Relaxed structures from a DFT study of interstitial H in amorphous In-Ga oxide (In:Ga = 2:1)

They can include metastable forms and reference structures, such as a clean host or a free molecule. Learned potentials proposed many of the starting structures, and made any amorphous part.

A periodic cell (Ga24HIn48O108, charge +1), relaxed in r2SCAN:
181
Lattice="13.2815 0 0 0 13.2815 0 0 0 13.2815" pbc="T T T"
O 10.063 8.417 0.058
O 12.726 9.171 0.118
Ga 7.069 12.009 0.146
O 3.251 0.596 0.198
O 5.461 3.88 0.232
O 8.318 4.931 0.196
In 0.148 11.124 0.232
In 8.607 1.49 0.266
Ga 1.729 1.664 0.271
In 10.016 6.245 0.274
O 8.827 12.675 0.321
In 3.637 11.94 0.384
In 12.009 0.785 0.509
In 4.912 1.84 0.513
In 3.217 4.897 0.607
O 6.942 7.706 0.6
In 3.305 8.645 0.556
O 0.061 2.407 0.749
Ga 12.689 4.175 0.661
O 4.384 6.661 0.736
O 2.157 10.626 0.915
O 2.881 2.896 1.247
O 5.502 12.095 1.179
O 10.437 1.805 1.322
Ga 6.988 4.299 1.287
O 12.188 6.747 1.36
In 8.506 8.753 1.51
O 11.705 12.255 1.562
O 7.67 10.716 1.663
O 7.621 2.602 1.75
In 11.743 8.72 1.928
O 4.691 9.253 1.937
In 9.533 11.813 2.147
O 9.649 6.898 2.274
O 2.088 8.083 2.285
O 12.04 4.264 2.383
In 5.614 7.359 2.379
O 13.184 10.316 2.518
O 5.063 1.473 2.57
O 2.523 5.093 2.558
O 6.639 5.458 2.67
O 10.06 9.747 2.661
In 5.8 10.784 2.79
In 1.968 10.078 2.972
In 10.719 2.818 3.087
O 8.815 0.184 3.235
In 7.024 1.21 3.214
Ga 2.808 3.283 3.17
Ga 12.328 11.745 3.311
In 11.44 5.982 3.379
Ga 2.613 6.722 3.395
O 7.258 8.242 3.388
O 2.286 1.381 3.496
O 3.567 11.452 3.581
In 8.287 6.306 3.746
In 4.011 0.181 3.787
O 9.662 4.644 3.892
O 12.33 1.678 4.021
O 4.352 6.92 4.009
O 11.889 7.971 3.995
O 6.18 12.645 4.003
O 10.702 11.71 4.157
O 4.276 3.693 4.292
O 0.468 12.429 4.282
Ga 0.729 1.004 4.372
O 1.442 3.579 4.552
O 1.39 6.642 4.769
O 5.786 10.113 4.791
O 6.976 2.429 4.902
In 10.503 9.496 4.862
O 10.024 2.215 5.035
O 1.861 9.755 5.025
In 9.701 0.065 5.095
Ga 7.311 8.92 5.171
H 1.586 2.97 5.302
O 12.292 5.269 5.301
In 5.117 5.449 5.268
O 9.033 7.813 5.28
Ga 5.206 2.544 5.407
In 8.554 3.696 5.498
Ga 0.835 5.058 5.487
O 7.248 5.477 5.507
In 0.232 8.239 5.53
O 12.593 10.12 5.537
O 8.202 10.586 5.497
Ga 6.715 11.797 5.547
In 3.773 10.658 5.64
O 4.476 0.917 5.701
Ga 0.731 11.214 5.789
Ga 11.89 1.935 5.873
O 0.542 1.488 6.185
O 11.238 0.306 6.456
O 2.235 12.005 6.529
O 8.161 12.874 6.537
O 3.775 6.025 6.777
O 6.774 8.177 6.804
O 5.116 3.692 6.858
Ga 11.474 5.736 6.893
O 11.902 7.572 6.886
O 10.326 10.042 6.914
O 5.37 11.7 6.869
O 9.758 5.059 6.95
O 4.095 9.163 6.958
O 1.302 4.467 7.147
In 8.304 6.72 7.096
O 11.707 3.211 7.245
Ga 8.9 11.118 7.293
Ga 3.198 7.66 7.381
O 1.379 7.902 7.375
O 8.359 2.843 7.523
In 1.312 0.24 7.748
In 4.729 0.215 7.74
In 3.28 4.32 7.946
Ga 10.966 8.766 8.008
O 13.16 11.919 7.99
O 3.017 1.35 8.124
Ga 10.028 3.438 8.141
In 5.84 9.615 8.059
In 8.36 0.759 8.386
O 6.262 1.413 8.549
In 6.532 3.598 8.482
O 9.621 7.624 8.55
O 7.645 10.58 8.512
In 11.527 13.235 8.459
In 0.094 3.391 8.556
O 12.242 5.55 8.605
O 7.292 5.622 8.604
O 9.744 12.182 8.685
In 0.128 7.276 8.912
O 10.264 1.627 8.992
O 3.99 7.536 9.091
O 13.207 1.203 9.187
O 12.333 9.101 9.227
O 4.773 4.529 9.441
O 2.073 3.422 9.455
In 5.693 6.513 9.54
O 4.886 10.449 9.656
In 0.324 10.796 9.697
O 9.957 4.131 9.859
O 4.371 13.112 9.936
O 2.186 9.991 9.97
O 6.65 8.391 10.132
In 2.995 1.526 10.232
O 1.502 6.415 10.17
O 7.893 0.041 10.306
In 8.429 11.352 10.329
Ga 3.401 11.473 10.302
O 1.679 12.688 10.276
In 8.639 7.946 10.351
O 6.793 3.258 10.628
O 12.697 3.774 10.57
In 11.355 5.508 10.662
In 2.794 8.069 10.663
O 9.658 9.722 10.685
In 6.177 1.049 10.792
In 10.945 2.422 10.877
Ga 0.39 0.515 11.171
In 1.458 4.482 11.16
O 12.242 7.293 11.287
Ga 5.572 9.872 11.265
Ga 5.083 4.068 11.375
In 8.32 4.416 11.437
O 9.397 6.308 11.366
O 4.53 2.228 11.477
O 6.161 5.752 11.492
O 12.576 11.02 11.491
O 11.886 0.769 11.658
O 1.515 1.982 11.679
In 11.376 9.232 11.731
O 9.212 2.54 11.936
O 3.408 4.821 11.856
O 7.003 10.882 11.912
O 4.657 8.373 11.973
O 4.036 10.938 11.972
O 1.939 7.991 12.511
Ga 5.735 7.02 12.727
O 11.339 4.761 12.771
O 6.566 0.711 12.89
In 0.181 7.116 13.03
O 0.909 5.075 13.17
O 0.628 13.162 13.153

A periodic cell (Ga24HIn48O108, charge +1), relaxed in HSE06:
181
Lattice="13.2815 0 0 0 13.2815 0 0 0 13.2815" pbc="T T T"
O 10.03 8.398 0.06
O 12.704 9.184 0.144
Ga 7.064 12.008 0.136
O 3.254 0.602 0.232
O 5.46 3.859 0.232
O 8.314 4.924 0.178
In 0.153 11.121 0.225
In 8.623 1.486 0.274
Ga 1.734 1.675 0.267
In 9.996 6.248 0.265
O 8.808 12.682 0.347
In 3.636 11.947 0.352
In 12.015 0.789 0.506
In 4.926 1.828 0.512
In 3.229 4.885 0.611
O 6.936 7.712 0.608
In 3.312 8.624 0.565
O 0.059 2.413 0.73
Ga 12.691 4.186 0.653
O 4.386 6.654 0.735
O 2.169 10.632 0.9
O 5.494 12.06 1.155
O 2.877 2.899 1.259
Ga 6.991 4.288 1.275
O 10.446 1.784 1.353
O 12.216 6.771 1.388
In 8.506 8.746 1.522
O 11.692 12.26 1.553
O 7.613 2.584 1.734
O 7.675 10.705 1.671
O 4.688 9.243 1.947
In 11.765 8.727 1.956
In 9.521 11.809 2.156
O 9.651 6.88 2.271
O 2.106 8.086 2.292
O 12.031 4.274 2.371
In 5.62 7.351 2.377
O 13.203 10.329 2.522
O 5.08 1.451 2.56
O 2.535 5.093 2.553
O 6.662 5.461 2.645
O 10.073 9.744 2.659
In 5.798 10.781 2.779
In 1.993 10.08 2.943
In 10.745 2.824 3.096
In 7.031 1.213 3.221
Ga 2.816 3.288 3.178
O 8.798 0.157 3.258
Ga 12.323 11.758 3.282
In 11.439 5.986 3.371
Ga 2.617 6.718 3.395
O 7.259 8.227 3.389
O 2.303 1.392 3.531
O 3.559 11.469 3.599
In 8.289 6.299 3.742
In 4.023 0.189 3.79
O 9.668 4.646 3.902
O 12.351 1.715 4.045
O 4.362 6.892 3.997
O 11.885 7.971 4.005
O 6.177 12.644 3.994
O 10.711 11.71 4.155
O 4.293 3.695 4.292
O 0.456 12.446 4.254
Ga 0.739 1.015 4.391
O 1.464 3.588 4.573
O 1.387 6.638 4.763
O 5.785 10.118 4.776
O 6.981 2.442 4.893
In 10.515 9.491 4.861
O 10.025 2.212 5.023
O 1.879 9.745 4.985
In 9.709 0.064 5.096
Ga 7.314 8.923 5.164
H 1.614 2.982 5.316
O 12.295 5.275 5.301
In 5.118 5.446 5.275
O 9.027 7.814 5.274
Ga 5.216 2.551 5.412
In 8.563 3.695 5.496
Ga 0.832 5.06 5.497
O 7.245 5.473 5.494
In 0.238 8.231 5.528
O 8.188 10.591 5.504
Ga 6.71 11.799 5.536
O 12.615 10.107 5.557
In 3.776 10.655 5.637
O 4.496 0.922 5.699
Ga 0.763 11.195 5.697
Ga 11.894 1.935 5.888
O 0.537 1.467 6.203
O 11.224 0.318 6.467
O 2.197 11.976 6.533
O 8.169 12.877 6.531
O 3.788 6.03 6.781
O 6.777 8.195 6.799
O 5.106 3.689 6.866
Ga 11.471 5.731 6.893
O 11.908 7.563 6.876
O 10.32 10.031 6.9
O 5.361 11.714 6.855
O 9.755 5.063 6.955
O 4.098 9.169 6.96
In 8.292 6.727 7.085
O 1.302 4.474 7.159
O 11.709 3.212 7.258
Ga 8.9 11.117 7.287
Ga 3.213 7.664 7.392
O 1.394 7.884 7.356
O 8.359 2.851 7.524
In 4.727 0.229 7.736
In 1.281 0.206 7.764
In 3.283 4.343 7.955
Ga 10.973 8.758 7.992
In 5.845 9.636 8.041
O 2.987 1.301 8.131
Ga 10.025 3.443 8.144
O 13.117 11.943 8.096
In 8.35 0.76 8.374
O 6.26 1.424 8.54
In 6.527 3.608 8.482
O 9.601 7.646 8.53
O 7.644 10.58 8.504
In 11.507 13.245 8.467
In 0.104 3.381 8.563
O 7.256 5.635 8.569
O 12.231 5.567 8.611
O 9.733 12.18 8.679
In 0.138 7.268 8.875
O 10.248 1.623 8.995
O 3.966 7.509 9.114
O 13.201 1.225 9.191
O 12.347 9.071 9.203
O 4.776 4.534 9.442
O 2.081 3.436 9.455
In 5.691 6.519 9.553
O 4.875 10.423 9.644
In 0.301 10.771 9.726
O 9.978 4.121 9.868
O 4.378 13.108 9.914
O 2.172 9.998 9.978
In 2.997 1.522 10.221
O 1.469 6.449 10.194
O 6.658 8.377 10.152
O 7.872 0.029 10.276
In 8.646 7.945 10.341
In 8.423 11.347 10.312
Ga 3.4 11.478 10.284
O 1.685 12.694 10.292
O 6.806 3.273 10.622
O 12.704 3.789 10.568
In 11.361 5.514 10.672
In 2.78 8.089 10.674
O 9.644 9.72 10.706
In 6.178 1.048 10.781
In 10.957 2.415 10.861
Ga 0.4 0.524 11.17
In 1.46 4.508 11.151
O 9.383 6.296 11.344
O 12.198 7.302 11.335
Ga 5.569 9.877 11.256
O 4.541 2.22 11.448
Ga 5.08 4.066 11.37
In 8.345 4.39 11.438
O 6.125 5.759 11.497
O 12.562 10.985 11.51
O 11.9 0.784 11.663
O 1.533 1.97 11.677
In 11.342 9.226 11.776
O 3.396 4.788 11.87
O 7.001 10.892 11.895
O 4.046 10.964 11.946
O 9.247 2.531 11.953
O 4.651 8.391 11.985
O 1.934 8.003 12.524
Ga 5.733 7.034 12.728
O 11.334 4.789 12.781
O 6.564 0.708 12.876
In 0.172 7.129 13.035
O 0.897 5.091 13.156
O 0.62 13.156 13.159

A periodic cell (Ga24HIn48O108, charge +1), relaxed in r2SCAN:
181
Lattice="13.2815 0 0 0 13.2815 0 0 0 13.2815" pbc="T T T"
O 3.262 0.609 0.121
O 10.073 8.421 0.105
O 5.47 3.894 0.215
O 8.309 4.977 0.208
O 12.77 9.16 0.175
Ga 7.086 12.014 0.16
In 8.613 1.506 0.308
Ga 1.736 1.672 0.274
In 10.054 6.239 0.289
In 0.141 11.141 0.265
O 8.836 12.686 0.341
In 3.641 11.959 0.366
In 12.005 0.798 0.501
In 4.906 1.858 0.529
In 3.302 8.621 0.518
In 3.239 4.895 0.588
O 6.916 7.778 0.619
Ga 12.682 4.156 0.656
O 4.398 6.678 0.708
O 0.066 2.396 0.767
O 2.178 10.611 0.852
O 2.895 2.893 1.224
O 5.503 12.081 1.167
Ga 6.986 4.317 1.293
O 10.441 1.792 1.368
O 12.153 6.737 1.366
In 8.524 8.747 1.55
O 11.728 12.279 1.552
O 7.684 10.719 1.681
O 7.632 2.633 1.782
In 11.793 8.743 1.975
O 4.602 9.271 1.982
O 2.029 8.038 2.224
In 9.561 11.814 2.164
O 9.638 6.881 2.289
O 11.994 4.257 2.357
In 5.594 7.382 2.379
O 2.567 5.102 2.52
O 13.236 10.403 2.542
O 5.092 1.467 2.566
O 6.608 5.471 2.677
O 10.085 9.752 2.689
In 5.8 10.787 2.783
In 2.04 10.047 2.899
In 10.742 2.802 3.147
In 7.036 1.229 3.241
Ga 2.742 3.287 3.172
O 8.797 0.151 3.264
Ga 12.414 11.902 3.311
O 2.334 1.335 3.434
In 11.427 5.966 3.387
Ga 2.577 6.71 3.379
O 7.259 8.23 3.389
O 3.588 11.457 3.587
In 4.023 0.191 3.794
In 8.276 6.29 3.753
O 9.646 4.627 3.913
O 4.318 6.954 3.994
O 11.919 7.957 3.991
O 6.165 12.665 4.021
O 12.303 1.67 4.132
O 10.772 11.745 4.15
O 1.278 3.392 4.35
O 4.235 3.711 4.3
O 0.498 12.575 4.335
Ga 0.839 1.442 4.504
O 1.37 6.514 4.753
O 5.833 10.115 4.774
O 6.934 2.439 4.936
In 10.572 9.533 4.87
O 1.915 9.704 4.939
In 9.703 0.032 5.118
O 9.972 2.177 5.066
In 5.107 5.461 5.214
Ga 7.36 8.921 5.164
O 12.28 5.188 5.266
O 9.058 7.812 5.273
Ga 5.163 2.574 5.42
Ga 0.83 4.824 5.353
In 8.542 3.685 5.517
O 7.229 5.47 5.512
In 0.276 8.172 5.496
O 8.255 10.592 5.488
Ga 6.753 11.782 5.522
O 12.651 10.068 5.571
In 3.792 10.659 5.613
Ga 0.791 11.189 5.585
O 4.421 0.945 5.746
Ga 11.842 1.869 5.961
O 0.492 1.472 6.382
O 11.147 0.284 6.582
O 2.166 11.875 6.615
O 8.142 12.863 6.556
O 3.836 6.098 6.757
O 6.802 8.187 6.796
O 5.398 11.677 6.838
O 5.034 3.686 6.898
Ga 11.494 5.671 6.858
O 11.938 7.518 6.859
O 4.139 9.199 6.939
O 10.355 10.034 6.931
O 9.752 5.055 6.952
O 1.298 4.483 7.114
In 8.321 6.722 7.084
H 2.844 1.773 7.23
O 11.665 3.203 7.275
Ga 3.236 7.716 7.35
O 1.427 7.945 7.337
Ga 8.918 11.105 7.311
O 8.345 2.857 7.55
In 4.849 0.167 7.731
In 1.151 0.024 7.824
O 2.951 1.187 7.994
In 3.247 4.521 7.99
Ga 11.002 8.719 7.98
In 5.865 9.608 8.061
Ga 10.005 3.46 8.181
O 12.967 11.863 8.227
In 8.353 0.772 8.39
In 0.121 3.324 8.494
In 6.505 3.636 8.466
O 9.632 7.619 8.541
O 7.664 10.551 8.52
O 6.26 1.453 8.554
O 12.229 5.521 8.589
O 7.303 5.639 8.6
In 11.45 13.257 8.605
O 9.688 12.181 8.726
In 0.176 7.193 8.796
O 10.221 1.659 9.073
O 4.021 7.583 9.069
O 13.197 1.201 9.239
O 12.352 8.971 9.23
O 2.134 3.339 9.397
O 4.771 4.603 9.452
In 5.724 6.554 9.542
O 4.891 10.498 9.623
In 0.259 10.655 9.77
O 4.345 13.166 9.833
O 9.951 4.171 9.89
O 1.571 6.334 10.048
O 2.178 10.002 10.001
O 6.66 8.422 10.131
O 1.736 12.785 10.222
O 7.846 0.031 10.294
In 2.991 1.515 10.26
In 8.657 7.967 10.337
In 8.422 11.346 10.343
Ga 3.386 11.506 10.257
O 12.725 3.78 10.523
O 6.79 3.307 10.617
In 2.786 8.041 10.626
In 11.381 5.537 10.65
O 9.676 9.728 10.717
In 6.218 1.125 10.82
In 10.939 2.496 10.942
In 1.453 4.427 11.139
Ga 0.375 0.556 11.156
Ga 5.555 9.926 11.249
Ga 5.086 4.103 11.373
O 9.416 6.344 11.382
O 12.259 7.275 11.374
O 4.538 2.25 11.453
In 8.319 4.457 11.452
O 6.171 5.791 11.498
O 12.541 10.985 11.548
O 11.864 0.798 11.658
O 1.501 2.032 11.683
O 3.394 4.819 11.836
In 11.358 9.191 11.814
O 7.006 10.892 11.921
O 4.062 11.031 11.92
O 9.171 2.556 11.957
O 4.654 8.419 11.96
O 1.949 7.933 12.469
O 11.325 4.7 12.743
Ga 5.754 7.072 12.72
O 6.573 0.738 12.912
In 0.208 7.1 13.095
O 0.633 13.17 13.103
O 0.899 5.052 13.157

A periodic cell (Ga24HIn48O108, charge +1), relaxed in HSE06:
181
Lattice="13.2815 0 0 0 13.2815 0 0 0 13.2815" pbc="T T T"
O 10.014 8.398 0.088
O 3.264 0.623 0.172
O 5.473 3.873 0.213
O 8.317 4.958 0.19
O 12.728 9.184 0.191
Ga 7.083 12.014 0.156
In 8.638 1.499 0.316
Ga 1.748 1.698 0.271
In 10.035 6.249 0.278
In 0.144 11.138 0.254
In 3.635 11.97 0.35
O 8.825 12.688 0.364
In 12.021 0.803 0.504
In 4.925 1.848 0.536
Ga 12.684 4.173 0.647
In 3.243 4.893 0.595
O 6.918 7.762 0.621
In 3.294 8.612 0.557
O 0.068 2.406 0.747
O 4.389 6.678 0.707
O 2.185 10.63 0.868
O 5.496 12.048 1.149
O 2.894 2.907 1.244
Ga 6.995 4.305 1.278
O 10.458 1.777 1.393
O 12.177 6.768 1.381
In 8.519 8.741 1.559
O 11.734 12.287 1.552
O 7.69 10.71 1.688
O 7.622 2.61 1.761
In 11.824 8.75 2.008
O 4.636 9.257 1.972
In 9.557 11.807 2.171
O 11.995 4.271 2.347
O 9.646 6.863 2.285
O 2.059 8.071 2.27
In 5.608 7.369 2.374
O 2.577 5.115 2.522
O 13.245 10.408 2.548
O 5.108 1.441 2.562
O 6.638 5.471 2.649
O 10.1 9.745 2.681
In 5.8 10.782 2.778
In 2.04 10.077 2.914
In 7.045 1.222 3.241
In 10.772 2.811 3.152
Ga 2.758 3.302 3.187
O 8.786 0.131 3.274
Ga 12.411 11.901 3.305
In 11.431 5.971 3.377
Ga 2.591 6.715 3.393
O 7.265 8.216 3.388
O 2.358 1.35 3.475
O 3.586 11.463 3.616
In 8.284 6.283 3.746
In 4.035 0.19 3.802
O 9.657 4.627 3.918
O 4.341 6.93 3.988
O 11.918 7.953 4.003
O 6.169 12.657 4.014
O 12.331 1.711 4.149
O 10.769 11.744 4.143
O 4.262 3.724 4.3
O 0.486 12.573 4.332
O 1.31 3.41 4.378
Ga 0.859 1.466 4.526
O 1.379 6.524 4.762
O 5.829 10.113 4.766
O 6.949 2.445 4.918
In 10.58 9.524 4.867
O 1.919 9.719 4.946
O 9.982 2.174 5.05
In 9.707 0.035 5.112
In 5.115 5.466 5.23
Ga 7.358 8.919 5.159
O 12.288 5.194 5.265
O 9.051 7.807 5.268
Ga 5.184 2.58 5.412
Ga 0.835 4.839 5.369
In 8.554 3.681 5.508
O 7.232 5.462 5.494
In 0.282 8.177 5.502
O 8.239 10.59 5.496
Ga 6.743 11.773 5.516
O 12.657 10.061 5.569
In 3.79 10.65 5.635
Ga 0.79 11.195 5.579
O 4.446 0.955 5.739
Ga 11.853 1.869 5.966
O 0.499 1.458 6.394
O 8.156 12.862 6.548
O 11.149 0.287 6.567
O 2.147 11.871 6.629
O 3.853 6.088 6.776
O 11.94 7.506 6.845
O 6.805 8.193 6.79
O 5.388 11.692 6.827
O 5.042 3.674 6.899
Ga 11.49 5.667 6.853
O 10.347 10.019 6.917
O 9.751 5.052 6.951
O 4.147 9.189 6.96
O 1.304 4.483 7.131
In 8.306 6.718 7.072
H 2.825 1.756 7.202
O 11.672 3.2 7.282
O 1.436 7.919 7.331
Ga 8.917 11.1 7.301
Ga 3.245 7.705 7.373
O 8.348 2.858 7.542
In 4.854 0.184 7.719
In 1.154 0.018 7.848
O 2.948 1.191 7.975
In 3.266 4.488 7.976
Ga 10.996 8.698 7.958
In 5.877 9.599 8.072
Ga 10.005 3.459 8.172
O 12.968 11.875 8.268
In 8.35 0.765 8.374
O 6.271 1.455 8.549
In 0.125 3.318 8.502
In 6.509 3.635 8.468
O 9.606 7.629 8.519
O 7.655 10.565 8.509
O 12.215 5.533 8.592
O 7.26 5.641 8.563
In 11.442 13.251 8.581
O 9.69 12.171 8.716
In 0.181 7.177 8.772
O 10.214 1.643 9.054
O 3.972 7.536 9.109
O 13.18 1.208 9.235
O 12.358 8.942 9.192
O 2.134 3.349 9.4
O 4.77 4.581 9.451
In 5.704 6.541 9.547
O 4.868 10.473 9.617
In 0.218 10.617 9.769
O 4.339 13.167 9.794
O 9.972 4.146 9.891
O 2.149 10.023 10.01
O 1.501 6.388 10.128
O 6.656 8.398 10.1
In 3.001 1.522 10.248
Ga 3.374 11.522 10.229
O 1.749 12.829 10.207
O 7.838 0.021 10.266
In 8.648 7.953 10.32
In 8.411 11.339 10.325
O 12.727 3.787 10.521
O 6.806 3.318 10.619
In 11.379 5.535 10.657
In 2.761 8.078 10.654
O 9.643 9.718 10.728
In 6.239 1.133 10.816
In 10.947 2.467 10.906
In 1.45 4.446 11.136
Ga 0.387 0.568 11.158
O 9.392 6.321 11.348
Ga 5.525 9.96 11.259
O 4.557 2.235 11.428
Ga 5.084 4.098 11.376
O 12.186 7.295 11.405
In 8.35 4.423 11.456
O 6.12 5.802 11.501
O 12.526 10.952 11.546
O 11.883 0.814 11.67
O 1.521 2.027 11.683
O 3.379 4.776 11.854
In 11.305 9.201 11.854
O 6.995 10.906 11.906
O 4.05 11.082 11.895
O 9.211 2.538 11.969
O 4.644 8.453 11.979
O 1.932 7.978 12.5
Ga 5.739 7.093 12.719
O 11.324 4.741 12.752
O 6.577 0.733 12.902
O 0.885 5.076 13.143
In 0.181 7.117 13.069
O 0.631 13.159 13.094

A periodic cell (Ga24HIn48O108, charge +1), relaxed in r2SCAN:
181
Lattice="13.2815 0 0 0 13.2815 0 0 0 13.2815" pbc="T T T"
O 10.085 8.434 0.13
Ga 7.079 12.004 0.15
O 3.244 0.597 0.151
O 5.457 3.901 0.232
O 8.306 4.977 0.204
O 12.762 9.185 0.159
In 0.164 11.142 0.238
In 8.592 1.493 0.263
Ga 1.727 1.678 0.267
In 10.043 6.249 0.284
O 8.835 12.672 0.293
In 3.657 11.955 0.368
In 11.988 0.797 0.475
In 4.886 1.863 0.504
In 3.335 8.634 0.529
Ga 12.679 4.173 0.64
In 3.264 4.9 0.584
O 6.948 7.743 0.621
O 0.044 2.406 0.728
O 4.419 6.676 0.723
O 2.181 10.628 0.876
O 2.879 2.902 1.21
O 5.515 12.075 1.179
O 10.422 1.796 1.327
Ga 6.984 4.314 1.291
O 12.18 6.755 1.361
In 8.528 8.747 1.564
O 11.701 12.288 1.561
O 7.621 2.62 1.749
O 7.698 10.718 1.679
In 11.794 8.753 1.962
O 4.656 9.264 1.974
In 9.565 11.816 2.122
O 2.069 8.055 2.245
O 11.973 4.258 2.337
O 9.664 6.862 2.309
In 5.613 7.371 2.391
O 5.058 1.449 2.545
O 2.595 5.107 2.518
O 13.227 10.412 2.545
O 6.626 5.459 2.688
O 10.097 9.769 2.708
In 5.815 10.785 2.799
In 2.031 10.055 2.912
In 10.703 2.799 3.108
O 8.802 0.193 3.171
In 7 1.215 3.189
Ga 2.744 3.285 3.155
Ga 12.396 11.901 3.308
O 2.311 1.327 3.405
In 11.458 5.972 3.371
Ga 2.599 6.71 3.385
O 7.278 8.232 3.4
O 3.593 11.436 3.601
In 3.993 0.173 3.779
In 8.292 6.278 3.763
O 9.63 4.559 3.91
O 4.339 6.941 4.012
O 11.936 7.968 3.989
O 6.2 12.647 4.014
O 12.266 1.674 4.08
O 10.763 11.781 4.197
O 1.244 3.402 4.29
O 4.228 3.684 4.299
O 0.442 12.585 4.376
Ga 0.818 1.469 4.461
O 1.361 6.512 4.734
O 5.829 10.111 4.797
O 6.949 2.41 4.898
In 10.582 9.516 4.876
O 1.916 9.707 4.955
In 9.584 0.035 5.055
O 9.988 2.121 5.147
In 5.114 5.431 5.223
Ga 7.368 8.929 5.177
Ga 0.826 4.821 5.332
O 12.267 5.186 5.263
O 9.072 7.818 5.281
Ga 5.167 2.526 5.397
In 8.522 3.666 5.522
O 7.246 5.47 5.513
In 0.29 8.183 5.499
O 8.236 10.618 5.512
O 12.66 10.093 5.589
In 3.801 10.641 5.647
Ga 0.823 11.196 5.606
Ga 6.711 11.785 5.558
O 4.46 0.891 5.7
Ga 11.836 1.926 5.906
H 11.833 12.739 6.246
O 0.407 1.47 6.311
O 11.224 0.157 6.538
O 2.207 11.908 6.598
O 8.167 12.887 6.573
O 3.836 6.019 6.779
O 11.928 7.552 6.848
O 6.825 8.197 6.811
O 5.108 3.663 6.853
O 9.762 5.057 6.945
Ga 11.492 5.715 6.85
O 4.147 9.143 6.944
O 10.365 10.067 6.926
O 5.376 11.697 6.88
O 1.295 4.443 7.072
In 8.321 6.717 7.096
O 11.654 3.16 7.287
O 1.434 7.908 7.326
Ga 8.922 11.122 7.321
Ga 3.244 7.647 7.359
O 8.342 2.852 7.551
In 4.711 0.21 7.744
In 1.265 0.171 7.774
In 3.266 4.308 7.891
Ga 11.006 8.753 7.984
O 2.971 1.295 8.117
In 5.865 9.605 8.078
O 13.024 11.977 8.147
Ga 9.998 3.477 8.173
In 8.33 0.774 8.426
In 0.116 3.371 8.506
In 6.509 3.603 8.484
O 9.649 7.629 8.539
O 7.665 10.583 8.529
O 6.242 1.414 8.558
O 12.245 5.538 8.569
O 7.303 5.623 8.604
O 9.729 12.202 8.733
In 11.498 0.004 8.76
In 0.169 7.242 8.813
O 10.227 1.659 9.051
O 3.993 7.542 9.088
O 13.231 1.239 9.246
O 12.373 9.046 9.203
O 2.082 3.435 9.428
O 4.761 4.542 9.421
In 5.694 6.514 9.525
O 4.882 10.465 9.644
In 0.305 10.753 9.726
O 9.945 4.182 9.878
O 4.372 13.123 9.948
O 2.183 9.991 9.973
O 6.651 8.401 10.094
In 2.984 1.532 10.217
O 1.48 6.423 10.155
O 7.868 0.043 10.335
In 8.644 7.963 10.324
Ga 3.388 11.485 10.299
O 1.686 12.688 10.289
In 8.425 11.356 10.357
O 12.702 3.809 10.536
O 6.785 3.272 10.629
In 11.365 5.561 10.639
In 2.786 8.063 10.648
O 9.66 9.727 10.718
In 6.153 1.056 10.806
In 10.958 2.527 10.945
In 1.456 4.486 11.144
Ga 0.401 0.544 11.169
Ga 5.074 4.084 11.345
Ga 5.56 9.888 11.255
In 8.3 4.458 11.445
O 9.398 6.348 11.379
O 12.217 7.31 11.361
O 4.513 2.251 11.468
O 6.178 5.767 11.482
O 12.548 11.008 11.514
O 11.86 0.778 11.607
O 1.514 2.013 11.675
O 3.41 4.857 11.83
In 11.358 9.228 11.797
O 9.192 2.573 11.948
O 6.998 10.876 11.919
O 4.678 8.376 11.963
O 4.038 10.94 11.962
O 1.954 7.986 12.5
O 11.32 4.73 12.737
Ga 5.774 7.037 12.726
O 6.553 0.72 12.904
In 0.206 7.121 13.057
O 0.607 13.18 13.127
O 0.897 5.074 13.155
